Relaxed structures: amorphous SiO2/HfO2 with an oxide layer of 75% Na and 25% Nb

Each slab has the added oxide between SiO2 below and HfO2 above. Learned potentials melted, quenched and relaxed it. DFT then relaxed only its middle, for up to 12 steps.

A slab (Hf24Na6Nb2O104Si24), relaxed in r2SCAN:
160
Lattice="10.5 0 0 0 10.5 0 0 0 29" pbc="T T F"
O 8.537 1.519 5.465
O 7.627 9.33 5.501
O 7.318 6.586 5.567
O 8.149 4.062 5.74
O 9.685 7.836 5.697
O 0.241 3.421 5.808
O 1.026 5.926 5.971
Si 9.214 2.897 6.124
O 5.529 4.662 6.112
Si 8.112 7.9 6.131
Si 7.677 0.293 6.196
Si 7.079 5.138 6.301
O 2.837 4.144 6.359
Si 0.442 7.311 6.55
O 6.146 0.677 6.629
Si 1.261 4.443 6.609
O 1.574 8.473 6.816
Si 4.309 4.074 7.038
O 4.557 2.524 7.35
O 8.451 0.153 7.614
O 9.367 2.627 7.722
O 7.882 7.853 7.752
Si 5.653 1.527 7.949
O 7.405 5.312 7.893
O 10.353 6.924 8.001
O 3.285 7.091 8.113
O 0.984 4.418 8.229
Si 2.449 8.462 8.199
Si 8.473 1.536 8.482
O 4.376 4.827 8.472
O 3.362 9.729 8.547
O 7.002 2.208 8.552
Si 7.291 6.694 8.741
O 5.745 7.101 8.89
Si 4.351 6.326 9.048
O 5.1 0.872 9.277
Si 10.467 7.798 9.446
O 1.491 8.317 9.488
O 9.523 9.101 9.506
Si 0.755 3.938 9.751
Si 4.046 10.313 9.884
O 8.971 1.115 9.951
O 1.337 2.447 10.021
O 9.691 3.946 10.182
O 7.851 6.407 10.195
O 3.956 6.076 10.587
Si 8.945 10.117 10.628
Na 5.848 2.757 10.686
O 3.003 0.634 10.767
O 3.639 3.311 10.83
O 1.599 4.896 10.809
O 10.18 7.027 10.836
O 4.871 9.311 10.807
O 7.419 9.706 10.937
Si 2.516 2.114 11.096
Si 3.17 4.84 11.279
Si 8.739 6.66 11.548
Si 9.176 3.781 11.724
Si 6.059 9.871 11.832
O 7.751 3.06 11.927
O 9.899 10.117 11.925
O 5.88 0.939 12.156
O 9.104 5.271 12.33
O 10.255 2.994 12.578
O 8.02 7.567 12.598
O 2.138 2.163 12.652
O 3.424 4.972 12.851
O 5.857 9.121 13.213
Nb 6.956 2.107 13.449
O 5.268 3.09 13.371
O 6.038 5.536 13.465
Si 9.684 10.334 13.536
Si 0.835 2.351 13.612
Na 0.644 5.357 13.569
O 8.218 0.54 13.687
Si 4.77 4.591 13.787
O 0.276 0.926 14.085
Hf 6.477 7.429 14.058
O 10.055 9.044 14.404
O 1.007 3.405 14.784
O 4.645 7.437 14.939
O 1.439 6.729 15.009
O 7.359 2.665 15.065
Na 4.216 9.659 15.218
O 4.239 4.736 15.29
O 7.64 7.844 15.537
Hf 3.247 6.419 15.901
Hf 0.483 8.197 15.957
Na 8.644 0.93 16.332
O 2.456 1.686 16.266
O 2.421 8.553 16.43
Na 6.408 4.346 16.489
Nb 1.349 3.162 16.821
O 1.916 4.921 16.978
O 10.014 2.788 17.332
O 9.892 7.002 17.306
O 10.199 9.608 17.345
Hf 8.012 8.075 17.464
O 7.337 9.964 17.452
O 4.896 2.718 17.605
O 6.909 6.396 17.687
O 4.128 6.773 17.746
O 4.597 10.089 17.676
Hf 3.473 1.37 17.994
Hf 3.232 8.612 18.306
O 2.082 2.75 18.543
O 7.46 3.918 18.558
O 2.171 10.31 18.812
Na 2.828 4.866 19.034
O 1.768 7.381 18.984
Hf 9.063 2.953 19.087
Hf 6.232 10.194 19.105
Hf 0.048 6.585 19.188
Hf 5.693 6.655 19.182
Hf 0.266 10.029 19.213
O 7.317 1.469 19.319
Hf 5.882 2.976 19.286
O 7.019 8.304 19.317
O 9.921 1.196 19.744
O 9.916 4.716 19.715
O 4.687 1.238 19.762
O 4.912 4.8 19.753
O 4.568 8.331 19.79
O 9.757 8.299 19.764
O 0.669 3.005 21.43
O 5.917 3.01 21.41
O 0.668 6.509 21.433
O 5.915 6.514 21.412
O 0.669 10.012 21.431
O 5.914 10.02 21.408
O 3.388 3.012 21.613
O 8.642 3.006 21.617
O 3.385 6.513 21.61
O 8.642 6.51 21.62
O 3.385 10.013 21.611
O 8.642 10.009 21.616
Hf 4.505 1.263 21.892
Hf 9.76 1.258 21.912
Hf 4.503 4.763 21.893
Hf 9.757 4.758 21.915
Hf 4.503 8.264 21.891
Hf 9.758 8.261 21.915
Hf 1.924 3.009 23.012
Hf 7.165 3.008 22.998
Hf 1.924 6.511 23.012
Hf 7.165 6.511 22.999
Hf 1.924 10.011 23.013
Hf 7.165 10.012 22.997
O 0.629 1.262 23.389
O 3.073 1.26 23.43
O 5.873 1.267 23.369
O 8.315 1.257 23.431
O 0.627 4.76 23.389
O 3.071 4.762 23.427
O 5.872 4.765 23.366
O 8.311 4.758 23.43
O 0.628 8.262 23.39
O 3.072 8.261 23.429
O 5.872 8.27 23.362
O 8.312 8.261 23.432

A slab (Hf24Na6Nb2O104Si24), relaxed in r2SCAN:
160
Lattice="10.5 0 0 0 10.5 0 0 0 28" pbc="T T F"
O 0.289 7.352 5.083
O 8.168 8.371 5.082
O 7.539 0.433 5.242
O 5.524 9.154 5.213
O 8.546 5.795 5.291
O 2.95 8.216 5.288
O 7.878 3.098 5.617
Si 9.219 7.242 5.616
Si 7.068 9.426 5.683
O 3.415 0.221 5.944
Si 4.06 9.236 5.943
O 9.895 1.526 6.01
O 10.325 4.081 5.988
Si 1.636 7.568 6.009
Si 8.265 1.59 6.119
O 1.94 2.366 6.137
Si 8.732 4.411 6.11
Si 0.412 2.685 6.553
O 2.099 6.208 6.782
Si 2.875 1.327 6.987
O 9.375 7.399 7.234
O 1.203 8.597 7.199
O 7.112 9.356 7.315
O 4.313 8.902 7.494
O 4.19 2.051 7.633
O 7.849 1.303 7.697
O 8.316 4.594 7.654
O 9.588 9.929 7.947
Si 10.303 8.498 7.997
O 1.874 0.763 8.177
O 0.317 2.795 8.182
O 5.764 4.244 8.183
O 3.12 4.274 8.207
Si 2.657 5.803 8.257
Si 8.041 10.284 8.283
Si 4.426 3.384 8.536
O 3.954 6.67 8.713
Si 7.24 4.435 8.863
Si 4.555 8.171 8.892
Si 0.983 1.692 9.153
O 1.644 6.205 9.481
O 10.376 8.026 9.532
O 6.036 8.084 9.516
O 7.07 5.716 9.794
O 3.876 9.268 9.845
O 7.698 10.023 9.831
O 7.693 3.237 9.855
O 1.873 2.67 10.076
O 4.442 2.837 10.098
O 0.134 0.849 10.228
Si 0.988 7.401 10.553
Si 7.002 8.748 10.641
Na 6.067 1.143 10.874
Na 0.312 4.541 10.926
Si 3.148 2.353 11.006
O 1.751 8.799 11.041
Si 3.16 9.566 11.248
O 3.303 0.743 11.312
O 7.879 7.564 11.294
Si 7.251 6.035 11.393
Si 8.008 3.323 11.502
O 9.513 2.683 11.63
Si 10.355 1.325 11.785
O 8.375 4.911 11.823
O 0.697 6.536 11.827
O 6.277 9.56 11.827
O 2.93 3.469 12.184
O 6.904 2.549 12.263
O 5.97 5.91 12.305
Na 3.385 5.977 12.261
O 3.942 8.767 12.426
O 9.832 0.054 12.615
O 1.161 1.775 12.671
Si 5.373 9.183 13.17
Si 2.052 2.925 13.547
Na 5.316 3.165 13.598
O 5.091 0.077 13.906
Na 10.353 6.31 14.043
O 2.309 10.353 14.012
O 5.96 8.019 14.068
O 4.035 5.254 14.227
Nb 0.489 10.397 14.219
O 3.316 2.35 14.35
O 0.985 3.738 14.394
Hf 5.653 5.985 14.623
O 6.973 4.418 14.804
O 0.243 8.685 14.826
Hf 3.767 0.591 15.281
O 0.014 1.278 15.308
O 5.234 2.051 16.23
O 9.454 6.656 16.265
Na 7.091 8.506 16.411
Hf 0.472 3.121 16.485
Hf 7.046 3.424 16.539
O 5.092 7.207 16.458
O 2.265 1.918 16.575
O 9.066 3.901 16.605
O 2.467 9.887 16.558
O 5.026 9.883 16.563
O 2.07 4.48 16.686
O 5.336 4.653 16.658
O 9.05 9.582 16.681
O 2.065 7.389 16.762
Hf 0.046 8.21 16.846
Hf 3.739 3.299 17.06
Nb 3.703 8.333 17.193
O 7.431 1.591 17.534
O 0.146 1.646 17.959
Hf 9.042 5.622 18.003
Hf 8.983 0.358 18.128
Hf 5.627 0.574 18.088
O 7.348 6.817 18.058
Hf 1.981 0.59 18.161
Hf 1.907 5.816 18.209
Hf 5.598 5.942 18.207
O 3.868 1.699 18.41
O 7.181 4.324 18.458
O 0.311 4.364 18.505
O 0.166 6.898 18.462
O 0.385 9.646 18.542
O 3.772 7.026 18.603
O 3.737 4.47 18.673
O 3.755 9.621 18.679
O 7.173 9.817 18.652
O 2.015 0.31 20.262
O 5.512 0.307 20.26
O 9.015 0.304 20.26
O 2.008 5.558 20.256
O 5.514 5.555 20.258
O 9.017 5.555 20.258
O 9.014 3.027 20.447
O 9.014 8.279 20.449
O 2.013 3.031 20.451
O 5.515 3.03 20.452
O 2.015 8.284 20.453
O 5.514 8.28 20.45
Hf 0.263 4.149 20.74
Hf 3.764 4.147 20.739
Hf 7.266 4.146 20.741
Hf 0.265 9.4 20.743
Hf 3.765 9.4 20.744
Hf 7.265 9.397 20.742
Hf 2.013 1.564 21.844
Hf 5.514 1.562 21.843
Hf 9.014 1.563 21.842
Hf 2.013 6.812 21.84
Hf 5.513 6.812 21.84
Hf 9.014 6.811 21.841
O 0.264 0.272 22.216
O 3.765 0.273 22.217
O 7.264 0.271 22.212
O 0.264 5.521 22.214
O 3.76 5.522 22.207
O 7.266 5.521 22.21
O 0.262 2.714 22.269
O 3.763 2.714 22.27
O 7.266 2.713 22.27
O 0.263 7.963 22.27
O 3.764 7.962 22.27
O 7.263 7.962 22.269

A slab (Hf24Na6Nb2O104Si24), relaxed in r2SCAN:
160
Lattice="10.5 0 0 0 10.5 0 0 0 29" pbc="T T F"
O 8.62 4.161 5.368
O 0.747 5.16 5.526
O 5.714 4.137 5.56
O 2.702 7.331 5.653
O 5.277 7.773 5.84
O 3.892 2.138 5.988
Si 7.195 4.681 6.038
O 7.341 6.293 5.977
Si 10.064 4.243 6.188
Si 2.022 5.938 6.243
O 3.81 9.864 6.165
O 3.202 4.806 6.276
Si 4.367 3.67 6.411
Si 3.845 8.242 6.408
O 0.061 2.708 6.537
O 7.486 8.92 6.626
Si 6.628 7.547 6.694
O 9.301 0.423 6.806
Si 3.911 0.792 6.946
O 9.757 8.275 7.539
Si 8.727 9.537 7.457
O 7.202 4.192 7.576
O 9.688 4.899 7.639
O 1.394 6.51 7.625
Si 9.943 1.676 7.661
O 5.21 1.019 7.942
O 2.667 0.768 7.957
O 4.679 3.568 8
O 3.847 7.892 8.012
O 6.277 7.185 8.261
Si 0.535 7.675 8.346
Si 8.517 4.153 8.496
O 8.979 2.593 8.613
O 1.433 8.998 8.59
O 0.371 0.977 8.792
Si 5.148 2.332 8.928
O 8.257 10.079 8.908
Si 1.675 0.043 8.993
Na 2.506 4.145 9.081
Si 4.896 7.31 9.118
O 6.522 2.583 9.721
O 0.064 6.941 9.692
O 8.26 5.008 9.791
O 4.326 5.907 9.793
O 3.96 2.332 10.055
O 4.97 8.358 10.341
O 2.301 0.102 10.452
Si 8.42 9.957 10.539
O 10.036 9.801 10.812
O 2.015 5.644 10.927
Si 0.571 6.41 11.137
O 7.71 8.654 11.12
O 7.888 0.889 11.185
Si 7.068 2.273 11.266
Si 3.614 5.67 11.281
Si 8.427 5.076 11.404
Si 4.156 2.564 11.683
O 10.037 5.283 11.666
O 7.904 3.563 11.824
O 3.931 4.18 11.854
O 7.631 6.307 12.008
O 0.783 7.721 12.034
Si 4.753 8.334 11.97
Si 2.547 0.086 12.053
O 5.658 2.153 12.085
O 4.035 6.861 12.258
Si 10.497 9.15 12.258
O 3.068 1.611 12.421
O 3.708 9.509 12.365
Si 7.706 7.913 12.756
O 1.165 10.183 12.791
O 6.051 8.455 12.877
O 9.139 8.959 13.069
O 7.745 7.338 14.278
Na 6.871 4.893 14.62
O 7.077 2.243 14.748
O 0.06 7.303 14.988
Na 9.689 0.321 15.325
Na 6.222 8.939 15.315
Na 2.027 8.13 15.68
Na 2.745 1.536 15.844
O 4.86 0.49 15.894
Nb 9.128 7.377 16.003
O 1.236 10.255 15.96
Nb 5.976 2.039 16.127
O 4.829 3.56 16.13
O 8.236 5.661 16.111
O 8.272 9.182 16.072
O 6.952 3.088 17.578
O 2.776 5.94 17.613
O 6.518 0.668 17.688
O 9.756 0.651 17.724
O 10.064 6.072 17.653
O 9.942 8.537 17.691
O 2.97 8.691 17.688
O 2.662 3.396 17.766
O 9.939 3.52 17.807
O 6.229 5.65 17.845
O 6.244 8.593 17.787
O 2.932 0.685 17.866
Hf 8.201 4.79 17.944
Hf 1.138 10.095 17.885
Hf 4.415 4.731 17.957
Hf 8.163 9.899 18.052
Hf 4.631 10.036 18.079
Hf 1.114 4.751 18.212
Hf 2.874 2.09 19.317
Hf 9.847 2.09 19.279
Hf 6.283 7.232 19.271
Hf 2.851 7.416 19.266
Hf 9.954 7.357 19.35
O 1.086 1.042 19.441
Hf 6.538 2.081 19.35
O 8.158 6.257 19.362
O 4.744 1.003 19.491
O 4.495 6.231 19.488
O 8.145 0.925 19.617
O 4.663 3.523 19.575
O 1.163 6.196 19.633
O 8.189 8.735 19.714
O 1.13 8.758 19.693
O 1.127 3.525 19.81
O 8.125 3.528 19.77
O 4.582 8.777 19.756
O 2.881 2.378 21.412
O 6.379 2.383 21.409
O 9.888 2.378 21.412
O 2.884 7.627 21.42
O 6.383 7.631 21.417
O 9.892 7.626 21.42
O 2.882 4.905 21.613
O 6.384 4.909 21.605
O 9.885 4.906 21.609
O 2.88 10.155 21.615
O 6.381 10.157 21.609
O 9.884 10.153 21.614
Hf 1.134 3.793 21.897
Hf 4.633 3.795 21.893
Hf 8.133 3.796 21.892
Hf 1.134 9.041 21.906
Hf 4.63 9.043 21.902
Hf 8.132 9.044 21.901
Hf 2.881 1.132 23
Hf 6.381 1.133 22.994
Hf 9.882 1.13 22.998
Hf 2.884 6.378 23.004
Hf 6.385 6.379 22.999
Hf 9.887 6.377 23.003
O 1.131 2.426 23.373
O 4.63 2.428 23.368
O 8.13 2.426 23.364
O 1.133 5.231 23.425
O 4.637 5.232 23.421
O 8.134 5.233 23.42
O 1.137 7.673 23.382
O 4.632 7.675 23.376
O 8.135 7.675 23.373
O 1.13 10.484 23.428
O 4.632 10.487 23.424
O 8.13 10.486 23.422

A slab (Hf24Na6Nb2O104Si24), relaxed in r2SCAN:
160
Lattice="10.5 0 0 0 10.5 0 0 0 28" pbc="T T F"
O 3.919 6.022 5.044
O 6.755 5.609 5.053
O 9.316 6.219 5.061
O 10.026 8.776 5.06
O 8.464 3.611 5.228
O 1.366 6.71 5.226
O 8.96 0.891 5.442
Si 8.218 5.173 5.627
Si 10.4 7.28 5.628
O 2.693 2.35 5.74
Si 5.292 5.45 5.727
O 5.055 3.831 5.794
O 0.951 0.298 5.908
Si 9.948 10.167 5.91
Si 8.991 2.382 6.147
Si 2.692 6.386 6.078
O 4.995 1.237 6.435
Si 4.161 2.634 6.412
O 0.071 2.704 6.419
Si 1.38 1.749 6.506
O 3.12 7.67 6.972
O 5.299 9.043 7.046
O 5.401 6.365 7.094
O 2.547 5.173 7.171
O 8.339 5.241 7.246
O 10.437 7.407 7.259
O 9.418 9.768 7.408
O 8.08 2.36 7.501
Si 5.199 0.071 7.561
Si 4.609 7.704 7.629
O 3.86 3.095 7.934
O 1.715 1.569 8.069
O 6.625 0.3 8.269
Si 9.597 8.398 8.258
O 3.906 0.121 8.539
Si 3.162 4.442 8.499
O 8.208 7.57 8.527
Si 8.342 5.941 8.687
Si 7.256 1.761 8.792
Si 2.978 1.341 9.039
O 4.967 7.74 9.19
O 1.741 4.3 9.347
O 9.634 5.194 9.256
O 6.046 2.533 9.394
O 4.115 5.28 9.432
O 7.029 5.901 9.712
O 0.049 8.298 9.669
O 8.513 1.622 9.89
Si 0.374 4.68 10.142
Si 6.096 7.165 10.226
O 2.499 7.192 10.39
O 2.939 1.664 10.531
Si 3.596 6.047 10.787
O 6.909 8.409 10.797
O 10.42 3.31 10.881
Si 0.95 7.534 10.854
Si 8.98 2.525 11.14
Na 5.247 1.401 11.198
O 0.417 5.986 11.166
O 5.019 6.607 11.398
O 7.933 3.716 11.503
O 3.004 4.939 11.788
O 5.252 3.517 12.126
Na 1.322 1.916 12.197
O 7.167 0.127 12.29
O 1.065 8.298 12.287
Si 7.286 8.962 12.325
O 9.287 1.627 12.459
Na 8.86 6.129 12.518
Si 6.775 3.783 12.671
O 8.649 8.311 12.794
Si 3.85 3.965 12.865
O 6.85 5.289 13.234
O 6.045 8.457 13.234
Si 7.996 1.068 13.413
O 2.967 2.77 13.373
O 7.098 2.474 13.601
Hf 5.389 6.681 13.834
O 4.191 5.022 14.037
O 3.411 7.732 14.045
Nb 1.694 8.242 14.168
O 8.317 0.295 14.717
Na 2.104 4.834 14.841
Na 8.193 8.61 15.041
Na 3.095 1.539 15.184
O 0.934 6.9 15.186
O 1.526 9.725 15.292
O 0.801 3.201 15.527
O 6.251 6.84 15.495
O 1.976 1.516 17.119
O 4.716 1.503 17.123
O 1.941 4.951 17.129
O 9.998 1.486 17.19
O 4.749 4.945 17.236
O 7.224 4.893 17.232
O 9.949 4.972 17.168
O 10.228 8.488 17.156
O 4.842 8.581 17.226
O 7.381 8.639 17.169
O 7.208 1.522 17.255
Nb 0.81 3.212 17.278
Hf 0.647 6.578 17.316
Hf 0.707 10.367 17.262
Hf 6.127 6.709 17.437
Hf 6.084 3.238 17.63
Hf 6.175 10.265 17.598
O 2.32 6.989 18.413
O 2.309 10.02 18.479
Hf 3.394 1.481 18.634
Hf 3.378 5.023 18.631
Hf 8.674 1.522 18.723
Hf 8.645 4.96 18.714
Hf 8.758 8.516 18.683
O 2.306 3.235 18.798
Hf 3.604 8.496 18.751
O 7.604 6.78 18.877
O 7.5 3.231 19.082
O 10.049 3.242 19.094
O 10.11 6.726 19.119
O 7.559 10.249 19.062
O 10.105 10.251 19.095
O 4.788 3.199 19.171
O 4.797 6.729 19.163
O 4.83 10.304 19.179
O 3.674 1.493 20.82
O 8.924 1.498 20.817
O 3.677 4.994 20.82
O 8.927 5 20.819
O 3.679 8.499 20.823
O 8.931 8.492 20.82
O 0.949 1.493 21.013
O 6.198 1.495 21.016
O 0.952 4.994 21.015
O 6.202 4.995 21.014
O 0.957 8.493 21.014
O 6.204 8.492 21.015
Hf 5.084 3.245 21.303
Hf 10.335 3.244 21.3
Hf 5.088 6.744 21.304
Hf 10.337 6.745 21.304
Hf 5.085 10.243 21.304
Hf 10.337 10.242 21.3
Hf 2.42 1.492 22.402
Hf 7.669 1.494 22.401
Hf 2.42 4.991 22.404
Hf 7.671 4.994 22.403
Hf 2.423 8.493 22.405
Hf 7.673 8.493 22.404
O 1.271 3.241 22.83
O 3.711 3.243 22.772
O 6.521 3.246 22.831
O 8.961 3.246 22.77
O 1.273 6.744 22.833
O 3.714 6.741 22.773
O 6.524 6.743 22.833
O 8.965 6.744 22.775
O 1.272 10.242 22.829
O 3.714 10.245 22.777
O 6.523 10.242 22.83
O 8.963 10.246 22.768

A slab (Hf24Na6Nb2O104Si24), relaxed in r2SCAN:
160
Lattice="10.5 0 0 0 10.5 0 0 0 29" pbc="T T F"
O 9.346 1.275 5.539
O 10.116 6.56 5.525
O 10.09 9.16 5.455
O 9.196 4.045 5.671
O 2.081 8.043 5.764
Si 0.441 7.893 6.036
O 7.469 5.895 6.205
Si 9.2 10.285 6.231
Si 9.087 5.543 6.316
O 7.614 9.796 6.327
O 4.703 9.292 6.355
O 5.853 1.203 6.521
Si 9.341 2.633 6.46
O 4.55 5.86 6.512
Si 3.198 8.731 6.837
Si 6.062 10.117 6.867
O 5.995 3.833 6.982
Si 6.083 5.442 6.978
O 8.076 2.392 7.44
O 0.166 2.857 7.362
O 2.293 9.936 7.431
Si 6.465 2.39 7.464
O 10.027 10.475 7.636
Si 3.392 6.002 7.713
O 0.282 7.858 7.678
O 1.754 5.787 7.779
O 9.614 5.577 7.893
O 3.493 7.612 7.989
Si 1.002 10.329 8.331
O 6.267 6.156 8.421
Si 0.398 6.431 8.488
O 6.15 9.936 8.483
O 3.85 4.76 8.683
O 1.461 1.271 8.912
Si 0.568 2.601 8.904
O 6.029 2.026 8.982
Na 8.27 8.663 9.126
Si 6.511 0.599 9.637
O 1.51 3.75 9.55
O 0.862 9.386 9.625
O 8.144 0.44 9.698
O 9.766 2.513 9.836
Si 2.943 4.329 9.979
Si 6.443 6.01 10.048
O 0.106 6.486 10.044
O 7.91 6.646 10.313
O 6.311 4.465 10.567
Si 9.086 1.351 10.713
O 5.193 6.825 10.711
O 3.881 3.27 10.762
O 2.79 5.701 10.859
Si 0.274 9.416 11.142
O 6.038 0.481 11.169
Si 9.364 6.78 11.16
O 9.463 8.445 11.169
O 10.2 0.42 11.396
Si 5.2 3.804 11.574
Si 4.025 6.317 11.748
O 8.09 2.016 11.763
O 1.422 8.98 12.137
Si 6.722 1.396 12.413
O 4.651 5.007 12.519
O 9.432 6.054 12.515
O 5.709 2.66 12.552
O 3.551 7.335 12.898
O 6.022 8.106 13.36
O 7.025 0.751 13.801
Nb 1.987 8.881 14.002
Si 4.755 7.649 14.111
Na 10.362 4.854 14.168
Na 7.986 7.832 14.335
O 1.919 0.172 14.394
Na 3.788 4.178 14.714
O 0.608 8.244 14.833
O 2.116 5.604 14.882
O 4.992 6.258 14.997
O 3.736 8.62 14.994
Na 4.616 0.448 15.661
O 9.7 0.432 15.739
Nb 7.871 0.753 15.679
O 0.222 2.941 15.696
O 6.985 9.564 15.703
O 7.41 2.568 15.935
Hf 1.212 1.278 16.001
O 3.008 2.249 16.077
Si 1.476 5.843 16.287
O 10.386 5.613 16.424
Si 5.777 6.284 16.42
O 7.189 7.018 16.372
Na 10.427 8.423 17.092
O 1.892 7.148 17.221
O 5.567 4.911 17.279
O 1.877 10.048 17.348
O 4.914 7.288 17.43
O 7.095 0.682 17.526
Hf 10.26 3.72 17.501
O 1.884 4.676 17.504
Hf 6.796 8.79 17.607
O 4.875 9.849 17.681
O 5.125 2.392 17.844
O 8.44 4.651 17.753
Hf 3.311 8.553 17.913
O 1.229 2.108 18.025
Hf 3.233 3.026 17.991
Hf 7.09 3.056 17.983
O 8.639 9.202 18.007
O 9.065 2.187 18.229
Hf 8.493 0.407 19.145
O 6.886 7.069 19.093
Hf 1.65 0.459 19.2
Hf 5.274 0.772 19.19
Hf 5.141 5.887 19.206
Hf 1.531 5.994 19.218
Hf 8.58 5.995 19.222
O 10.329 7.019 19.17
O 3.345 1.641 19.422
O 3.331 7.038 19.374
O 0.004 4.481 19.535
O 3.494 4.466 19.532
O 3.15 9.601 19.639
O 6.718 9.744 19.648
O 6.907 1.851 19.672
O 6.741 4.531 19.65
O 10.377 10.184 19.657
O 1.587 0.407 21.287
O 5.098 0.402 21.292
O 8.598 0.406 21.289
O 1.582 5.655 21.284
O 5.098 5.652 21.286
O 8.586 5.657 21.287
O 1.587 3.131 21.478
O 5.09 3.126 21.476
O 8.588 3.13 21.48
O 1.593 8.381 21.474
O 5.095 8.378 21.479
O 8.594 8.38 21.484
Hf 3.339 4.245 21.765
Hf 6.839 4.248 21.77
Hf 10.336 4.249 21.768
Hf 3.344 9.497 21.771
Hf 6.846 9.497 21.773
Hf 10.343 9.501 21.771
Hf 1.588 1.664 22.869
Hf 5.091 1.664 22.871
Hf 8.59 1.664 22.87
Hf 1.589 6.915 22.864
Hf 5.092 6.911 22.868
Hf 8.592 6.911 22.872
O 3.34 0.372 23.238
O 6.847 0.373 23.242
O 10.343 0.373 23.245
O 3.34 5.622 23.23
O 6.841 5.622 23.244
O 10.337 5.623 23.24
O 3.339 2.813 23.296
O 6.836 2.815 23.299
O 10.338 2.815 23.297
O 3.34 8.062 23.296
O 6.84 8.063 23.301
O 10.346 8.064 23.297

A slab (Hf24Na6Nb2O104Si24), relaxed in r2SCAN:
160
Lattice="10.5 0 0 0 10.5 0 0 0 28" pbc="T T F"
O 8.869 8.301 5.059
O 10.175 5.834 5.18
O 0.759 0.532 5.317
O 6.502 7.397 5.306
O 6.655 10.052 5.309
O 6.299 2.237 5.446
O 0.396 3.266 5.362
O 8.28 4 5.461
O 0.887 8.255 5.621
Si 10.03 7.358 5.747
Si 7.415 8.677 5.704
Si 9.808 4.388 5.855
O 5.803 4.938 5.858
Si 6.811 3.659 6.052
Si 0.844 1.93 6.167
Si 6.358 0.833 6.29
Si 0.954 9.727 6.302
Si 6.037 6.415 6.501
O 2.39 1.992 6.73
O 4.859 0.7 7.006
O 2.43 9.941 6.97
O 4.779 7.23 7.143
O 7.738 0.859 7.189
O 9.678 7.114 7.31
O 7.6 8.695 7.346
O 10.159 9.803 7.324
Si 3.263 0.778 7.441
O 10.222 1.77 7.367
O 9.866 4.404 7.47
O 6.827 3.411 7.649
O 7.197 6.24 7.66
Si 9.21 0.554 7.836
Si 8.287 7.394 8.078
O 2.878 5.903 8.211
O 4.265 3.652 8.468
Si 3.914 7.117 8.486
O 1.574 3.748 8.65
Si 5.841 3.443 8.918
Si 0.035 4.2 8.927
Si 2.955 4.467 8.945
O 3.167 0.867 9.042
O 3.109 8.421 8.963
O 8.906 0.27 9.426
O 5.869 1.962 9.557
O 8.619 7.452 9.64
O 10.44 5.562 9.794
O 4.799 6.681 9.772
O 10.001 3.028 9.911
O 0.7 8.039 9.975
O 6.377 4.47 10.064
Si 2.223 8.368 10.313
Si 10.01 6.998 10.382
O 3.111 4.759 10.546
Si 2.852 0.773 10.614
Si 8.568 0.233 11.03
O 1.683 1.805 10.976
Si 3.945 6.076 11.029
Si 5.749 1.611 11.123
O 2.332 9.792 11.055
Si 0.199 2.435 11.28
O 7.045 0.712 11.431
O 4.259 1.009 11.415
O 2.863 7.265 11.373
O 9.619 1.271 11.719
Si 6.267 4.524 11.714
O 8.648 9.311 11.767
O 5.799 2.961 12.032
O 9.865 7.087 11.98
O 5.004 5.524 12.083
O 0.325 3.508 12.431
O 7.527 4.842 12.59
Si 9.132 8.239 12.928
Na 8.46 2.81 13.237
Na 3.814 3.14 13.155
Na 1.992 8.449 13.23
O 7.981 7.508 13.812
O 10.207 8.986 13.874
O 2.212 2.15 14.318
O 9.554 5.148 14.3
Hf 0.894 3.61 14.423
O 2.702 4.724 14.428
O 5.731 5.47 14.608
Nb 7.831 5.59 14.639
O 3.318 7.354 14.633
O 4.943 2.039 14.825
O 10.062 2.038 14.75
O 2.327 9.932 14.819
O 7.57 3.695 15.44
Nb 4.037 5.7 15.378
Hf 0.337 10.25 15.477
Hf 3.274 1.066 15.617
Na 10.469 6.746 15.771
Na 6.54 8.348 15.875
O 0.315 4.195 16.309
Hf 2.86 8.331 16.338
Hf 9.066 2.546 16.432
Hf 5.76 2.887 16.354
O 8.016 6.314 16.404
O 4.294 9.86 16.437
O 9.142 0.347 16.485
O 0.831 8.676 16.513
O 4.775 7.114 16.643
O 1.483 0.974 16.726
O 2.265 6.272 16.831
O 4.599 4.479 16.898
O 7.252 1.84 17.254
O 4.388 1.7 17.369
Hf 1.153 4.987 18.044
O 7.934 8.639 17.985
O 9.769 2.563 18.211
Hf 8.163 0.136 18.299
O 1.87 3.233 18.421
O 3.608 8.429 18.437
Hf 4.41 10.355 18.421
Hf 8.098 6.757 18.502
Hf 4.373 6.582 18.564
Hf 0.962 1.51 18.651
O 9.843 5.764 18.816
Na 3.971 3.191 19.047
O 6.309 5.961 18.993
O 6.263 0.046 19.096
O 9.918 0.137 19.161
O 2.695 0.445 19.159
O 2.878 5.471 19.176
O 1.037 1.661 20.76
O 4.541 1.657 20.759
O 8.045 1.66 20.764
O 1.041 6.912 20.772
O 4.543 6.907 20.769
O 8.048 6.909 20.768
O 1.044 4.385 20.968
O 4.54 4.38 20.958
O 8.046 4.383 20.963
O 1.045 9.632 20.96
O 4.546 9.63 20.954
O 8.049 9.632 20.957
Hf 2.795 0.247 21.24
Hf 6.297 0.247 21.243
Hf 9.796 0.251 21.246
Hf 6.293 5.498 21.249
Hf 2.794 5.499 21.255
Hf 9.795 5.501 21.256
Hf 4.541 2.909 22.345
Hf 8.043 2.912 22.35
Hf 4.547 8.163 22.35
Hf 1.042 2.909 22.35
Hf 1.046 8.165 22.355
Hf 8.048 8.164 22.35
O 2.791 1.616 22.711
O 6.293 1.616 22.716
O 9.793 1.619 22.721
O 2.795 6.87 22.726
O 6.298 6.868 22.721
O 9.795 6.871 22.73
O 2.795 4.058 22.783
O 6.29 4.058 22.773
O 9.792 4.06 22.782
O 2.798 9.313 22.773
O 6.297 9.31 22.771
O 9.797 9.315 22.778
